Relaxed structures from a DFT study of the intrinsic stacking fault on (111) in a random zinc-blende Ga0.833In0.167As alloy

They can include metastable forms and reference structures, such as a clean host or a free molecule. Learned potentials proposed many of the starting structures, and made any amorphous part.

The alloy (As72Ga60In12), relaxed in r2SCAN:
144
Lattice="12.1803 -7.0323 0 0 14.0646 0 2.03 1.172 19.9211" pbc="T T T"
Ga 8.108 -2.297 0.329
Ga 12.144 -2.384 0.382
Ga 4.065 -2.284 0.437
Ga 2.019 1.132 0.404
Ga 6.111 1.155 0.385
Ga 10.135 1.193 0.384
In 4.049 4.639 0.437
Ga 8.177 4.662 0.407
Ga 12.173 4.702 0.432
In 6.118 8.248 0.385
Ga 10.207 8.182 0.379
Ga 1.946 8.234 0.489
As 12.266 -2.435 2.834
As 7.999 -2.277 2.772
As 10.129 1.316 2.834
As 10.26 8.142 2.847
As 2.065 1.136 2.877
As 6.094 1.187 2.862
As 8.118 4.717 2.885
As 12.187 4.707 2.896
As 4.062 11.728 2.904
As 4.07 4.648 3.047
As 5.969 8.137 2.972
As 1.983 8.2 2.952
Ga 12.241 -4.738 3.72
Ga 6.057 -1.133 3.723
In 10.152 -1.146 3.705
Ga 4.071 2.289 3.726
Ga 8.093 2.384 3.705
Ga 12.15 2.388 3.709
Ga 2.019 5.836 3.711
Ga 10.167 5.841 3.733
Ga 4.019 9.391 3.743
In 8.12 9.373 3.739
Ga 2.037 12.881 3.713
Ga 6.096 5.836 3.76
As 12.188 -4.709 6.216
As 6.121 -1.173 6.216
As 4.073 2.184 6.184
As 8.082 2.346 6.193
As 12.035 2.411 6.176
As 1.903 5.801 6.155
As 6.201 5.929 6.213
As 10.156 5.876 6.225
As 4.165 9.441 6.21
As 2.032 12.857 6.195
As 10.11 -1.157 6.327
As 8.16 9.428 6.346
Ga 2.033 1.119 7.022
Ga 8.143 4.673 7.03
Ga 12.179 4.702 7.027
Ga 10.16 8.208 7.037
Ga 4.091 11.757 7.046
Ga 12.122 -2.365 7.05
Ga 8.108 -2.318 7.132
Ga 6.106 1.137 7.059
Ga 10.088 1.196 7.068
In 4.068 4.654 7.064
In 1.999 8.241 7.082
Ga 6.149 8.238 7.08
As 12.163 -2.212 9.508
As 2.145 1.122 9.491
As 6.099 1.166 9.547
As 10.125 1.198 9.547
As 8.014 4.605 9.493
As 12.313 4.619 9.502
As 10.059 8.256 9.483
As 4.109 11.721 9.532
As 8.103 -2.317 9.602
As 6.084 8.188 9.56
As 4.035 4.692 9.692
As 2.053 8.208 9.707
Ga 2.098 12.885 10.348
In 12.207 -4.665 10.4
Ga 6.088 -1.146 10.387
Ga 10.128 -1.133 10.389
Ga 4.095 2.336 10.399
Ga 8.098 2.324 10.385
Ga 12.164 2.315 10.383
Ga 6.094 5.849 10.393
In 10.155 5.814 10.377
Ga 1.996 5.864 10.418
Ga 4.101 9.402 10.369
Ga 8.087 9.395 10.378
As 6.095 -1.121 12.849
As 12.058 2.27 12.833
As 6.238 5.797 12.849
As 4.195 9.453 12.804
As 2.049 13.035 12.814
As 10.108 -1.191 12.871
As 8.115 2.34 12.86
As 4.066 2.38 12.87
As 1.882 5.78 12.855
As 8.165 9.357 12.853
As 12.161 -4.695 13.009
As 10.206 5.837 12.986
Ga 6.183 10.608 13.627
Ga 10.136 -3.51 13.729
Ga 8.116 0.02 13.678
Ga 12.105 -0.035 13.714
Ga 4.081 0.062 13.677
Ga 2.014 3.487 13.734
Ga 6.113 3.496 13.699
Ga 10.123 3.49 13.722
In 4.053 6.989 13.657
Ga 8.189 7.024 13.715
Ga 12.207 7.038 13.744
In 2.004 10.567 13.677
As 8.118 0.043 16.15
As 4.067 0.142 16.136
As 6.201 10.63 16.065
As 10.15 -3.523 16.202
As 12.128 -0.031 16.193
As 2.002 3.508 16.194
As 6.1 3.545 16.18
As 10.16 3.482 16.181
As 8.241 6.966 16.172
As 12.237 7.003 16.199
As 3.913 6.95 16.258
As 1.925 10.464 16.283
Ga 12.164 -2.357 17.014
Ga 8.155 -2.28 16.966
Ga 2.036 1.192 17.012
Ga 6.107 1.216 17.001
Ga 10.138 1.17 17.003
Ga 4.028 4.625 17.016
Ga 8.163 4.649 16.988
Ga 12.145 4.682 17.042
In 6.081 8.194 16.977
Ga 10.221 8.184 16.99
In 4.061 11.757 17.043
Ga 1.94 8.148 17.085
As 8.102 -2.191 19.419
As 12.147 -2.361 19.493
As 2.057 1.145 19.48
As 6.092 1.201 19.485
As 10.165 1.195 19.467
As 3.95 4.592 19.462
As 8.236 4.636 19.452
As 12.212 4.687 19.503
As 10.268 8.14 19.454
As 14.171 1.152 19.552
As 5.952 8.277 19.558
As 4.066 11.747 19.655

The alloy (As72Ga60In12), relaxed in r2SCAN:
144
Lattice="12.1803 -7.0323 0 0 14.0646 0 -2.03 1.172 19.9195" pbc="T T T"
Ga 8.098 -2.303 0.331
Ga 10.201 -5.881 0.368
Ga 4.058 -2.288 0.434
Ga 2.025 1.129 0.395
Ga 6.102 1.157 0.389
Ga 10.137 1.204 0.407
In 4.046 4.639 0.424
Ga -0.024 4.652 0.4
Ga 8.168 4.671 0.404
In 6.115 8.245 0.418
Ga -0.008 11.736 0.431
Ga 1.945 8.23 0.465
As 7.985 -2.289 2.771
As 10.256 8.139 2.83
As 4.054 -2.342 2.9
As 2.083 1.131 2.864
As 6.08 1.192 2.867
As 10.143 1.338 2.865
As 0.12 4.602 2.859
As 8.11 4.731 2.88
As 1.993 8.194 2.918
As 0.015 11.742 2.897
As 4.077 4.649 3.031
As 5.971 8.132 3.012
Ga 2.04 -1.177 3.722
In 10.15 -1.152 3.654
Ga 6.041 -1.132 3.715
Ga 0.07 2.271 3.68
Ga 4.061 2.307 3.747
Ga 8.077 2.401 3.692
Ga 10.168 5.839 3.716
Ga 2.062 5.86 3.737
Ga 0.018 9.426 3.72
Ga 3.999 9.388 3.743
In 8.133 -4.696 3.768
Ga 6.086 5.821 3.797
As 2.053 -1.176 6.211
As 6.059 -1.159 6.203
As 0.018 2.198 6.154
As 4.026 2.324 6.22
As 7.982 2.41 6.165
As 10.151 5.833 6.201
As 2.122 5.934 6.198
As 0.105 9.439 6.192
As 4.077 9.418 6.217
As 10.035 -1.239 6.251
As 6.109 5.863 6.27
As 8.138 -4.697 6.383
Ga 6.039 1.172 7.049
Ga 4.072 4.67 7.021
Ga 8.132 4.692 7.049
Ga 6.065 8.212 7.032
Ga 0.028 11.751 7.039
Ga 4.059 -2.329 7.061
Ga 8.041 -2.336 7.086
Ga 2.036 1.134 7.056
In 10.124 1.219 7.092
In 0.025 4.642 7.098
Ga 2.087 8.245 7.06
Ga 10.184 8.151 7.056
As 10.277 -5.914 9.518
As 8.083 -2.192 9.534
As 2.031 1.163 9.544
As 6.068 1.188 9.534
As 3.942 4.601 9.486
As 8.254 4.617 9.519
As 2.026 8.192 9.544
As 5.968 8.258 9.478
As 0.047 11.718 9.526
As 4.052 -2.322 9.552
As 10.174 1.186 9.715
As -0.025 4.687 9.718
In 8.132 -4.666 10.378
Ga 2.037 -1.155 10.364
Ga 10.112 -1.16 10.422
Ga 6.05 -1.13 10.401
Ga 0.041 2.332 10.424
Ga 4.038 2.318 10.371
Ga 8.1 2.311 10.388
In 6.084 5.813 10.368
Ga 10.224 5.847 10.363
Ga 2.034 5.854 10.395
Ga 0.045 9.403 10.368
Ga 4.015 9.406 10.378
As 2.04 -1.123 12.834
As 7.992 2.267 12.836
As 2.178 5.802 12.849
As 10.169 5.997 12.824
As 0.137 9.452 12.803
As 10 -1.251 12.859
As 6.037 -1.19 12.877
As 4.054 2.338 12.852
As 0.007 2.379 12.885
As 4.101 9.364 12.852
As 6.144 5.836 12.979
As 8.096 9.368 12.995
Ga 2.122 10.611 13.626
Ga 10.128 -3.547 13.731
Ga 4.052 0.022 13.683
Ga 8.04 -0.038 13.715
Ga 0.027 0.056 13.674
Ga 2.058 3.499 13.697
Ga 6.059 3.49 13.721
In 10.123 3.527 13.678
In -0.008 6.99 13.661
Ga 4.131 7.027 13.709
Ga 8.144 7.039 13.742
Ga 6.077 10.554 13.728
As 0.013 0.14 16.132
As 2.143 10.632 16.062
As 10.123 -3.524 16.192
As 4.063 0.043 16.155
As 8.068 -0.031 16.196
As 2.046 3.546 16.178
As 6.104 3.482 16.181
As 4.187 6.966 16.164
As 8.178 7.004 16.198
As 6.096 10.543 16.202
As 10.047 3.43 16.284
As -0.142 6.954 16.263
Ga 10.16 -5.841 17.008
Ga 8.109 -2.355 17.022
Ga 4.096 -2.284 16.967
Ga 2.051 1.215 16.997
Ga 6.081 1.172 17.014
Ga -0.031 4.625 17.01
Ga 4.107 4.65 16.985
Ga 8.087 4.682 17.043
In 2.031 8.196 16.972
Ga 6.16 8.187 16.987
In 0.002 11.757 17.037
Ga 10.059 1.114 17.087
As 4.034 -2.2 19.42
As 4.173 4.636 19.447
As 6.197 8.145 19.45
As 8.09 -2.354 19.502
As 2.031 1.196 19.477
As 6.104 1.198 19.484
As -0.113 4.59 19.455
As 8.146 4.692 19.506
As 10.175 8.178 19.477
As 10.103 1.152 19.554
As 1.898 8.279 19.551
As 0.001 11.747 19.646

The alloy (As72Ga60In12), relaxed in r2SCAN:
144
Lattice="12.1803 -7.0323 0 0 14.0646 0 0 -2.3441 19.9213" pbc="T T T"
Ga 8.107 -2.304 0.329
Ga 10.197 -5.889 0.36
Ga 12.154 -2.373 0.402
Ga 4.067 -2.297 0.428
Ga 2.028 1.127 0.413
Ga 6.112 1.153 0.397
Ga 10.137 1.197 0.391
In 4.044 4.642 0.408
Ga 8.17 4.66 0.416
Ga 12.168 4.693 0.433
In 6.114 8.244 0.397
Ga 1.945 8.229 0.474
As 10.243 -5.931 2.818
As 7.995 -2.283 2.77
As 10.142 1.326 2.844
As 4.064 -2.354 2.892
As 2.082 1.134 2.889
As 6.098 1.192 2.878
As 0.111 4.618 2.862
As 8.11 4.72 2.898
As 1.99 8.195 2.932
As 0.002 11.727 2.898
As 4.072 4.66 3.01
As 5.964 8.136 2.987
In 8.119 -4.696 3.746
Ga 2.041 -1.202 3.69
Ga 6.046 -1.14 3.712
In 10.146 -1.143 3.69
Ga 0.044 2.285 3.656
Ga 4.082 2.326 3.732
Ga 8.105 2.386 3.726
Ga 12.178 2.374 3.726
Ga 10.166 5.842 3.729
Ga 2.064 5.858 3.749
Ga 6.078 5.832 3.772
Ga 4.005 9.379 3.757
As 12.066 -4.75 6.112
As 2.039 -1.313 6.158
As 6.061 -1.173 6.2
As 12.172 2.315 6.206
As 4.159 2.397 6.193
As 8.125 2.357 6.221
As 10.15 5.849 6.221
As 2.136 5.92 6.216
As 6.123 5.892 6.236
As 4.072 9.382 6.24
As 10.011 -1.109 6.302
As 8.092 -4.663 6.357
Ga 10.108 -5.874 7.049
Ga 6.108 1.158 7.022
Ga 8.114 4.695 7.012
Ga 0.005 11.68 7.012
Ga 4.067 -2.363 7.054
Ga 8.048 -2.322 7.116
In 12.17 -2.333 7.102
In 2.03 1.14 7.069
Ga 10.145 1.202 7.062
Ga 4.126 4.712 7.052
Ga 2.048 8.239 7.056
Ga 6.075 8.208 7.092
As 10.141 -5.722 9.507
As 4.063 -2.346 9.544
As 5.983 1.089 9.488
As 10.279 1.116 9.529
As 4.062 4.671 9.54
As 8.019 4.748 9.461
As 2.07 8.201 9.538
As 0.116 11.676 9.484
As 8.083 -2.32 9.582
As 6.071 8.218 9.575
As 2.004 1.178 9.695
As 0.028 4.684 9.724
Ga 8.092 -4.661 10.386
Ga 12.149 -4.689 10.435
Ga 2.062 -1.178 10.402
Ga 6.057 -1.187 10.396
Ga 10.135 -1.2 10.387
Ga 4.066 2.335 10.386
In 8.115 2.311 10.378
Ga 2.078 5.88 10.368
Ga 6.054 5.878 10.375
In 10.172 5.884 10.386
Ga 0.069 9.378 10.358
Ga 4.06 9.399 10.371
As 10.029 -1.247 12.836
As 4.207 2.282 12.843
As 2.17 5.934 12.803
As 4.069 9.429 12.838
As 0.022 9.521 12.821
As 12.031 -4.772 12.867
As 8.075 -4.714 12.869
As 6.08 -1.173 12.868
As 2.035 -1.135 12.872
As 6.136 5.841 12.85
As 8.174 2.324 12.987
As 10.129 5.85 13
Ga 4.155 7.095 13.621
Ga 12.161 -7.068 13.737
Ga 10.071 -3.553 13.714
Ga 6.087 -3.496 13.677
Ga 4.079 -0.015 13.703
Ga 8.093 -0.024 13.721
In 12.158 0.018 13.675
In 2.024 3.472 13.66
Ga 6.157 3.509 13.713
Ga 10.177 3.524 13.746
Ga 8.109 7.036 13.731
Ga 2.058 10.611 13.677
As 4.174 7.123 16.057
As 2.043 10.695 16.136
As 12.152 -7.041 16.197
As 6.092 -3.469 16.151
As 10.097 -3.544 16.194
As 4.069 0.034 16.184
As 8.132 -0.03 16.18
As 6.211 3.452 16.168
As 10.209 3.491 16.202
As 8.126 7.027 16.204
As 12.077 -0.08 16.282
As 1.886 3.438 16.261
Ga 10.139 -5.868 17.022
Ga 4.082 -2.297 17.004
Ga 8.109 -2.342 17.009
Ga 1.994 1.11 17.018
Ga 6.135 1.135 16.987
Ga 10.115 1.168 17.042
In 4.055 4.687 16.966
Ga 8.188 4.668 16.988
In 2.032 8.244 17.039
Ga 6.129 8.268 16.963
Ga 0.011 11.74 17.018
Ga 12.09 -2.398 17.081
As 6.074 -5.717 19.414
As 8.226 4.617 19.45
As 10.124 -5.875 19.502
As 12.137 -2.364 19.548
As 4.066 -2.322 19.489
As 8.134 -2.323 19.476
As 1.912 1.068 19.464
As 6.206 1.115 19.451
As 10.175 1.169 19.503
As 3.924 4.765 19.544
As 0.03 11.687 19.487
As 2.032 8.226 19.649

The alloy (As72Ga60In12), relaxed in r2SCAN:
144
Lattice="12.1803 -7.0323 0 0 14.0646 0 -2.03 1.172 19.9201" pbc="T T T"
Ga 8.105 -2.305 0.331
Ga 10.2 -5.884 0.364
Ga 4.061 -2.288 0.444
Ga 2.024 1.133 0.408
Ga 6.121 1.152 0.386
Ga 10.144 1.197 0.4
In 4.055 4.635 0.421
Ga -0.026 4.653 0.395
Ga 8.171 4.662 0.421
In 6.114 8.24 0.426
Ga -0.003 11.74 0.427
Ga 1.944 8.237 0.472
As 7.992 -2.285 2.772
As 10.243 8.139 2.823
As 4.05 -2.337 2.911
As 2.069 1.143 2.884
As 6.108 1.189 2.861
As 10.149 1.326 2.856
As 0.106 4.609 2.853
As 8.108 4.718 2.902
As 1.98 8.208 2.928
As 0.013 11.752 2.891
As 4.077 4.643 3.028
As 5.964 8.13 3.022
Ga 2.035 -1.17 3.724
In 10.15 -1.151 3.679
Ga 6.047 -1.133 3.708
Ga 0.04 2.286 3.68
Ga 4.085 2.293 3.716
Ga 8.108 2.385 3.717
Ga 10.167 5.841 3.712
Ga 2.057 5.86 3.704
Ga -0.004 9.443 3.717
Ga 3.995 9.389 3.746
Ga 6.08 5.817 3.799
In 8.125 9.371 3.759
As -0.105 2.28 6.14
As 2.115 5.922 6.139
As 6.083 -1.188 6.182
As 2.034 -1.141 6.2
As 4.182 2.237 6.16
As 8.153 2.327 6.195
As 10.143 5.864 6.183
As 4.036 9.411 6.208
As -0.013 9.529 6.179
As 10.04 -1.238 6.28
As 6.108 5.834 6.259
As 8.088 9.369 6.367
Ga 4.081 -0.041 7.041
Ga 8.067 -0.01 7.048
In 2.053 3.473 7.031
Ga 6.127 3.466 7.015
Ga 10.13 3.554 7.045
Ga 8.138 7.004 7.025
Ga 4.086 7.073 7.011
Ga 2.03 10.603 7.04
Ga 6.046 10.57 7.042
Ga -0.016 14.05 7.026
Ga 10.133 -3.551 7.076
In -0.016 7.078 7.096
As 10.298 -3.456 9.523
As 5.972 -3.447 9.509
As 0.025 0.025 9.519
As 4.042 -0.006 9.529
As 8.097 -0.038 9.526
As 6.077 3.357 9.481
As 10.141 3.5 9.542
As 8.239 6.959 9.464
As 3.961 7.105 9.486
As 2.003 10.588 9.522
As 2.068 3.521 9.653
As -0.002 7.049 9.714
Ga 8.11 2.286 10.34
In 8.136 -4.662 10.375
Ga 2.027 -1.15 10.352
Ga 6.05 -1.151 10.389
Ga 10.124 -1.166 10.373
Ga 4.063 2.298 10.398
Ga 0.048 2.351 10.41
In 6.08 5.819 10.364
Ga 2.047 5.866 10.421
Ga 10.215 5.85 10.353
Ga 0.01 9.417 10.363
Ga 4.007 9.411 10.364
As 9.999 -1.252 12.83
As 2.039 -1.115 12.835
As 8.011 2.257 12.808
As 10.168 6.011 12.826
As 0.119 9.465 12.81
As 6.039 -1.199 12.879
As 4.07 2.327 12.88
As 0.004 2.395 12.883
As 2.178 5.799 12.88
As 4.092 9.361 12.852
As 6.143 5.836 12.983
As 8.088 9.371 12.999
Ga 2.113 10.616 13.627
Ga 10.122 -3.54 13.729
Ga 4.056 0.012 13.697
Ga 8.046 -0.041 13.705
Ga 0.026 0.068 13.675
Ga 2.064 3.492 13.711
Ga 6.08 3.484 13.716
In 10.114 3.543 13.69
In -0.017 6.996 13.659
Ga 4.13 7.028 13.723
Ga 8.14 7.044 13.746
Ga 6.068 10.551 13.736
As 0.013 0.148 16.134
As 2.141 10.634 16.064
As 10.12 -3.518 16.189
As 4.061 0.038 16.167
As 8.07 -0.031 16.186
As 2.046 3.544 16.189
As 6.112 3.482 16.177
As 4.185 6.969 16.176
As 8.176 7.008 16.203
As 6.09 10.541 16.209
As 10.041 3.436 16.293
As -0.146 6.955 16.262
Ga 10.159 -5.835 17.006
Ga 8.106 -2.353 17.018
Ga 4.094 -2.287 16.979
Ga 2.051 1.215 17.011
Ga 6.085 1.17 17.007
Ga -0.033 4.626 17.013
Ga 4.112 4.648 16.983
In 2.025 8.198 16.977
Ga 6.159 8.186 16.998
In 0.002 11.763 17.036
Ga 10.058 1.115 17.085
Ga 8.084 4.687 17.053
As 4.038 -2.205 19.432
As 4.184 4.631 19.446
As 8.092 -2.358 19.497
As 2.037 1.198 19.494
As 6.115 1.191 19.474
As -0.11 4.589 19.459
As 8.151 4.69 19.514
As 6.197 8.137 19.46
As 10.18 8.181 19.475
As 10.11 1.151 19.551
As 1.896 8.278 19.558
As 0.006 11.749 19.645

The alloy (As72Ga60In12), relaxed in r2SCAN:
144
Lattice="12.1803 -7.0323 0 0 14.0646 0 0 -2.3441 19.92" pbc="T T T"
Ga 8.106 -2.301 0.329
Ga 10.199 -5.882 0.359
Ga 12.156 -2.374 0.395
Ga 4.059 -2.288 0.439
Ga 2.023 1.136 0.418
Ga 6.118 1.154 0.39
Ga 10.14 1.198 0.405
In 4.051 4.638 0.426
Ga 8.171 4.663 0.419
Ga 12.171 4.714 0.433
In 6.109 8.248 0.415
Ga 1.948 8.238 0.466
As 10.25 -5.925 2.818
As 7.998 -2.286 2.769
As 4.053 -2.346 2.906
As 2.071 1.143 2.895
As 6.105 1.18 2.867
As 10.147 1.319 2.863
As 0.118 4.611 2.853
As 8.112 4.712 2.9
As 1.994 8.201 2.922
As 0.007 11.756 2.897
As 4.08 4.639 3.032
As 5.963 8.131 3.009
In 8.127 -4.699 3.737
Ga 2.04 -1.176 3.717
In 10.158 -1.16 3.683
Ga 6.046 -1.145 3.706
Ga 0.04 2.294 3.685
Ga 4.087 2.293 3.731
Ga 8.1 2.38 3.725
Ga 2.067 5.86 3.721
Ga 10.157 5.851 3.725
Ga 0.009 9.435 3.692
Ga 6.086 5.821 3.779
Ga 4.002 9.386 3.757
As 12.068 -4.738 6.146
As 0.01 9.521 6.142
As 6.082 -1.203 6.18
As 2.046 -1.145 6.19
As 4.183 2.244 6.179
As 8.137 2.326 6.205
As 6.11 5.848 6.231
As 2.125 5.925 6.161
As 10.124 5.887 6.203
As 4.046 9.409 6.227
As 8.083 -4.698 6.339
As 10.05 -1.253 6.283
Ga -0.001 -0.01 6.995
Ga 4.091 -0.043 7.038
Ga 8.07 -0.03 7.031
Ga 6.117 3.508 7.024
Ga 10.151 3.547 6.966
Ga 4.107 7.068 7.034
Ga 2.036 10.602 7.04
Ga 10.105 -3.567 7.094
Ga 6.066 -3.506 7.066
In 12.164 0.052 7.094
In 2.048 3.473 7.06
Ga 8.099 7.028 7.061
As 10.262 3.454 9.42
As 6.064 -3.51 9.548
As 8.096 -0.146 9.495
As 4.093 -0.001 9.523
As 0.125 0.068 9.466
As 5.989 3.581 9.492
As 4.037 7.069 9.521
As 8.013 7.079 9.522
As 2.049 10.576 9.527
As 10.151 -3.562 9.558
As 12.176 -0.009 9.713
As 2.022 3.524 9.689
Ga 8.085 -4.675 10.379
Ga 12.166 -4.699 10.383
Ga 6.07 -1.2 10.386
Ga 10.121 -1.236 10.374
Ga 2.073 -1.146 10.356
Ga 4.068 2.326 10.379
In 8.117 2.315 10.367
Ga 2.064 5.882 10.396
Ga 6.037 5.888 10.366
In 10.178 5.878 10.38
Ga 0.05 9.4 10.379
Ga 4.053 9.398 10.358
As 12.033 -4.774 12.836
As 10.025 -1.267 12.835
As 2.038 -1.11 12.845
As 4.209 2.267 12.848
As 2.164 5.931 12.838
As 4.063 9.427 12.839
As 0.012 9.544 12.846
As 8.065 -4.719 12.873
As 6.086 -1.182 12.87
As 6.124 5.839 12.853
As 8.181 2.322 12.985
As 10.125 5.855 13.002
Ga 4.15 7.096 13.64
Ga 12.162 -7.061 13.727
Ga 10.071 -3.568 13.711
Ga 6.081 -3.501 13.687
Ga 4.086 -0.023 13.709
Ga 8.096 -0.03 13.721
In 12.146 0.025 13.676
In 2.024 3.459 13.665
Ga 6.157 3.502 13.709
Ga 8.1 7.032 13.732
Ga 2.058 10.632 13.667
Ga 10.168 3.534 13.766
As 4.173 7.121 16.073
As 2.045 10.703 16.128
As 12.154 -7.037 16.188
As 10.1 -3.551 16.19
As 6.09 -3.473 16.16
As 4.072 0.028 16.187
As 8.135 -0.033 16.181
As 6.212 3.448 16.165
As 10.203 3.493 16.217
As 8.122 7.024 16.206
As 12.071 -0.08 16.285
As 1.885 3.433 16.266
Ga 10.139 -5.872 17.019
Ga 4.081 -2.298 17.012
Ga 8.114 -2.346 17.005
Ga 1.997 1.107 17.019
Ga 6.137 1.133 16.986
In 4.056 4.68 16.972
Ga 8.182 4.67 16.998
In 2.027 8.252 17.032
Ga 6.128 8.267 16.975
Ga 0.011 11.747 17.01
Ga 12.088 -2.399 17.082
Ga 10.114 1.168 17.053
As 6.069 -5.712 19.426
As 6.209 1.118 19.45
As 10.123 -5.87 19.498
As 4.063 -2.315 19.496
As 8.142 -2.32 19.473
As 1.919 1.075 19.463
As 10.179 1.175 19.515
As 8.223 4.625 19.46
As 0.031 11.702 19.478
As 12.138 -2.36 19.55
As 3.926 4.762 19.551
As 2.03 8.239 19.644

The alloy (As72Ga60In12), relaxed in r2SCAN:
144
Lattice="12.1803 -7.0323 0 0 14.0646 0 2.03 1.172 19.9227" pbc="T T T"
Ga 8.1 -2.305 0.321
Ga 12.153 -2.376 0.397
Ga 4.062 -2.29 0.444
Ga 2.02 1.135 0.423
Ga 6.116 1.149 0.379
Ga 10.14 1.196 0.401
In 4.051 4.634 0.421
Ga 8.168 4.661 0.416
Ga 12.169 4.712 0.432
In 6.107 8.242 0.424
Ga 10.197 8.179 0.359
Ga 1.945 8.241 0.468
As 7.994 -2.286 2.761
As 10.251 8.137 2.82
As 12.295 -2.417 2.856
As 2.072 1.146 2.902
As 6.109 1.181 2.853
As 10.15 1.327 2.856
As 8.108 4.716 2.896
As 12.189 4.728 2.896
As 1.992 8.213 2.923
As 4.062 11.719 2.913
As 4.083 4.642 3.026
As 5.962 8.129 3.019
Ga 12.217 -4.736 3.692
In 10.149 -1.152 3.67
Ga 6.054 -1.137 3.715
Ga 4.098 2.294 3.723
Ga 8.1 2.381 3.706
Ga 12.185 2.413 3.701
Ga 10.153 5.844 3.726
Ga 2.07 5.869 3.703
In 8.128 9.367 3.733
Ga 2.048 12.886 3.715
Ga 6.083 5.817 3.792
Ga 4.002 9.386 3.77
As 2.127 5.934 6.136
As 12.057 -4.741 6.158
As 6.09 -1.191 6.194
As 4.203 2.242 6.169
As 8.134 2.324 6.181
As 12.175 2.495 6.156
As 10.113 5.867 6.204
As 4.044 9.403 6.244
As 2.053 12.907 6.185
As 10.025 -1.242 6.27
As 6.107 5.836 6.251
As 8.08 9.363 6.332
Ga 4.089 -0.038 7.039
In 2.062 3.479 6.998
Ga 6.138 3.491 7.045
Ga 10.123 3.527 6.996
Ga 12.176 6.999 6.964
Ga 10.087 -3.547 7.086
Ga 8.071 0 7.062
In 12.154 0.04 7.054
Ga 8.101 7.026 7.06
Ga 4.102 7.057 7.055
Ga 2.027 10.593 7.059
Ga 6.069 10.565 7.062
As 12.295 6.973 9.418
As 10.055 -3.46 9.543
As 4.086 0.019 9.525
As 8.094 0.003 9.547
As 10.137 3.361 9.465
As 6.126 3.515 9.529
As 8.031 7.091 9.519
As 6.063 10.593 9.538
As 2.161 3.58 9.606
As 4.055 7.044 9.552
As 2.016 10.535 9.551
As 12.174 -0.038 9.662
Ga 4.07 9.393 10.326
Ga 2.084 12.891 10.339
In 12.196 -4.684 10.422
Ga 10.103 -1.157 10.415
Ga 6.083 -1.147 10.371
Ga 8.11 2.317 10.377
Ga 12.165 2.306 10.369
Ga 4.125 2.354 10.389
In 10.16 5.814 10.366
Ga 2.044 5.878 10.403
Ga 6.083 5.852 10.356
Ga 8.071 9.408 10.369
As 6.097 -1.12 12.847
As 12.065 2.274 12.831
As 6.224 5.789 12.832
As 4.177 9.444 12.782
As 2.044 13.048 12.817
As 10.093 -1.201 12.9
As 8.124 2.337 12.866
As 4.082 2.394 12.869
As 1.902 5.791 12.853
As 8.152 9.36 12.855
As 12.152 -4.697 13.034
As 10.209 5.84 12.984
Ga 6.164 10.604 13.618
Ga 8.111 0.021 13.7
Ga 12.109 -0.036 13.704
Ga 4.085 0.07 13.669
Ga 2.02 3.492 13.726
Ga 6.124 3.498 13.709
Ga 10.13 3.493 13.723
In 4.062 6.995 13.681
Ga 8.179 7.019 13.697
In 2.006 10.577 13.683
Ga 10.124 -3.517 13.752
Ga 12.204 7.039 13.765
As 4.07 0.15 16.13
As 6.194 10.632 16.058
As 10.149 -3.524 16.22
As 8.117 0.045 16.169
As 12.133 -0.03 16.186
As 2.005 3.514 16.189
As 6.105 3.548 16.188
As 10.167 3.484 16.182
As 8.241 6.963 16.158
As 12.237 7.004 16.217
As 3.923 6.956 16.277
As 1.928 10.47 16.289
Ga 12.169 -2.353 17.019
Ga 8.147 -2.285 16.972
Ga 2.041 1.199 17.012
Ga 6.105 1.219 17.012
Ga 10.145 1.171 17.006
Ga 4.028 4.625 17.019
Ga 8.169 4.65 16.986
In 6.094 8.201 16.98
Ga 10.212 8.181 16.996
In 4.062 11.767 17.041
Ga 12.146 4.682 17.055
Ga 1.939 8.15 17.085
As 8.092 -2.205 19.425
As 8.238 4.631 19.448
As 12.151 -2.357 19.499
As 2.058 1.151 19.481
As 6.087 1.197 19.498
As 10.171 1.192 19.471
As 3.946 4.588 19.466
As 12.207 4.688 19.516
As 10.249 8.136 19.46
As 14.168 1.154 19.553
As 5.954 8.277 19.559
As 4.06 11.755 19.651
